Relaxed structures from a DFT study of the aqueous equilibrium [Al(OH)(H2O)5]²⁺ ⇌ [Al(OH)2(H2O)3]⁺ + H2O + H⁺

They can include metastable forms and fragments. Learned potentials proposed many of the starting structures.

A dissolved species (1 Al, 11 H and 6 O atoms, charge +2, singlet), relaxed in B3LYP-D4 in a continuum of water:
18
pbc="F F F"
Al -0.044 0.162 0.151
O -0.275 -1.723 0.623
O -0.312 0.855 1.755
O -1.905 0.264 -0.364
O 1.87 -0.005 0.386
O 0.239 1.903 -0.678
O 0.233 -0.524 -1.658
H -1.157 -2.019 0.909
H 0.367 -2.128 1.231
H -0.484 0.232 2.472
H -2.275 -0.26 -1.094
H -2.584 0.339 0.328
H 2.417 -0.612 -0.141
H 2.232 0.018 1.288
H -0.519 2.512 -0.708
H 1.006 2.426 -0.387
H 0.486 -1.452 -1.797
H 0.705 0.013 -2.317

A dissolved species (1 Al, 11 H and 6 O atoms, charge +2, singlet), relaxed in B3LYP-D4 in a continuum of water:
18
pbc="F F F"
Al -0.039 0.035 0.214
O -0.163 -1.827 0.774
O -0.403 0.676 1.819
O -1.927 0.078 -0.247
O 1.895 -0.151 0.393
O 0.302 1.788 -0.562
O 0.23 -0.699 -1.569
H -0.379 -2.527 0.135
H -0.645 -2.02 1.595
H 0.323 0.709 2.454
H -2.514 0.447 0.435
H -2.236 0.426 -1.101
H 2.429 0.65 0.527
H 2.244 -0.833 0.993
H -0.048 2.564 -0.093
H 0.212 1.956 -1.515
H -0.403 -0.589 -2.299
H 1.122 -0.683 -1.955

A dissolved species with 12 outer waters (1 Al, 35 H and 18 O atoms, charge +2, singlet), relaxed in B3LYP-D4 in a continuum of water:
54
pbc="F F F"
Al 0.537 0.558 0.336
O 0.469 -0.982 1.517
O 0.477 1.804 1.685
O -1.383 0.524 0.182
O 2.467 0.453 0.458
O 0.626 1.958 -0.997
O 0.671 -0.696 -1.112
H -0.393 -1.222 1.95
H 1.164 -1.037 2.234
H -0.318 1.767 2.24
H -1.829 -0.273 -0.227
H -1.864 0.757 1.019
H 3.019 0.606 -0.365
H 2.882 0.919 1.218
H 0.803 2.864 -0.635
H 1.087 1.871 -1.873
H 0.421 -1.634 -0.923
H 0.38 -0.52 -2.048
O -0.269 -3.204 -0.753
H -0.005 -3.895 -1.38
H -0.167 -3.598 0.129
O 3.864 0.853 -1.748
H 4.307 0.048 -2.059
H 3.194 1.066 -2.437
O -3.904 -2.366 1.27
H -3.535 -2.131 0.386
H -4.105 -3.312 1.219
O 1.039 4.13 0.537
H 0.299 4.754 0.56
H 0.776 3.378 1.139
O -2.821 -0.494 -3.505
H -3.271 -0.996 -4.203
H -3.275 0.364 -3.478
O 1.765 1.575 -3.391
H 1.096 0.92 -3.7
H 1.762 2.304 -4.03
O 2.788 1.596 2.912
H 3.179 2.408 3.266
H 1.863 1.82 2.593
O -2.529 -1.582 -0.959
H -2.709 -1.287 -1.881
H -1.796 -2.234 -1.01
O 2.268 -1.03 3.493
H 2.597 -0.103 3.432
H 3.039 -1.586 3.303
O -1.821 -1.6 2.817
H -1.718 -2.16 3.601
H -2.582 -1.976 2.299
O -2.249 1.083 2.657
H -3.144 1.377 2.882
H -2.194 0.135 2.927
O -0.077 -0.404 -3.67
H -1.065 -0.387 -3.694
H 0.184 -1.184 -4.183

A dissolved species with 12 outer waters (1 Al, 35 H and 18 O atoms, charge +2, singlet), relaxed in B3LYP-D4 in a continuum of water:
54
pbc="F F F"
Al -0.021 -0.225 -0.202
O -0.436 -2.058 0.232
O -0.42 0.399 1.478
O -1.795 0.035 -0.866
O 1.822 -0.517 0.237
O 0.412 1.575 -0.866
O 0.387 -0.925 -1.982
H -1.253 -2.268 0.757
H 0.28 -2.7 0.468
H 0.144 0.037 2.176
H -2.343 -0.772 -1.09
H -2.425 0.678 -0.45
H 2.51 -0.546 -0.48
H 2.238 -0.071 1.03
H -0.351 2.22 -0.877
H 1.111 2.038 -0.331
H 0.942 -1.759 -2.005
H 0.839 -0.298 -2.594
O -2.799 -2.431 1.446
H -2.984 -3.13 2.091
H -2.943 -1.566 1.911
O 1.573 -3.808 0.652
H 2.229 -3.575 1.329
H 1.339 -4.734 0.83
O 2.899 0.797 2.264
H 2.754 1.675 1.837
H 3.861 0.696 2.333
O 3.594 -0.611 -1.789
H 3.176 0.025 -2.413
H 4.501 -0.301 -1.649
O -1.575 3.361 -0.604
H -2.407 2.896 -0.359
H -1.812 4.017 -1.276
O -2.876 0.122 2.364
H -1.912 0.244 2.084
H -2.919 0.356 3.303
O 1.866 1.004 -3.228
H 1.795 1.413 -4.104
H 1.425 1.607 -2.599
O -3.57 1.708 0.3
H -4.475 1.573 -0.021
H -3.5 1.225 1.163
O 2.079 -2.986 -1.997
H 1.997 -3.343 -1.087
H 2.827 -2.356 -1.953
O -0.398 3.063 1.985
H -0.867 3.424 1.208
H -0.437 2.079 1.832
O 2.029 2.937 0.838
H 1.202 3.165 1.344
H 2.456 3.776 0.609
O -3.402 -2.043 -1.223
H -3.053 -2.766 -1.766
H -3.315 -2.353 -0.292

A dissolved species with 12 outer waters (1 Al, 35 H and 18 O atoms, charge +2, singlet), relaxed in B3LYP-D4 in a continuum of water:
54
pbc="F F F"
Al -0.084 -0.373 0.363
O -0.313 -2.168 0.967
O -0.225 0.372 2.039
O -1.972 -0.252 0.006
O 1.851 -0.523 0.508
O 0.13 1.345 -0.429
O 0.094 -1.125 -1.441
H 0.442 -2.822 0.993
H -0.938 -2.316 1.731
H -0.467 -0.242 2.745
H -2.351 -0.883 -0.661
H -2.602 -0.197 0.772
H 2.393 -0.38 -0.316
H 2.235 0.045 1.217
H -0.65 1.96 -0.46
H 0.937 1.898 -0.23
H 0.749 -1.862 -1.557
H 0.332 -0.456 -2.14
O 0.967 0.66 -3.26
H 0.899 0.446 -4.203
H 0.593 1.572 -3.157
O -2.61 -1.945 -1.976
H -2.863 -2.84 -1.702
H -1.64 -1.979 -2.088
O 2.238 2.836 0.206
H 3.013 2.613 -0.332
H 2.404 2.421 1.083
O -0.024 3.21 -2.909
H -0.655 3.301 -2.174
H -0.468 3.61 -3.672
O -3.521 0.013 2.186
H -3.185 0.925 2.363
H -4.483 0.085 2.093
O 3.139 -0.265 -1.827
H 2.496 0.19 -2.422
H 3.991 0.183 -1.937
O 1.685 -3.893 0.753
H 2.432 -3.741 1.352
H 1.992 -3.584 -0.131
O -2.025 2.297 2.211
H -1.273 1.628 2.185
H -1.84 2.889 2.955
O -1.884 3.098 -0.404
H -2.696 2.781 -0.83
H -2.026 2.942 0.564
O -2.065 -2.25 2.971
H -2.659 -1.492 2.766
H -2.647 -3.022 3.041
O 2.157 -2.845 -1.756
H 2.246 -3.389 -2.554
H 2.742 -2.065 -1.887
O 2.206 1.319 2.486
H 2.562 1.227 3.382
H 1.244 1.043 2.514
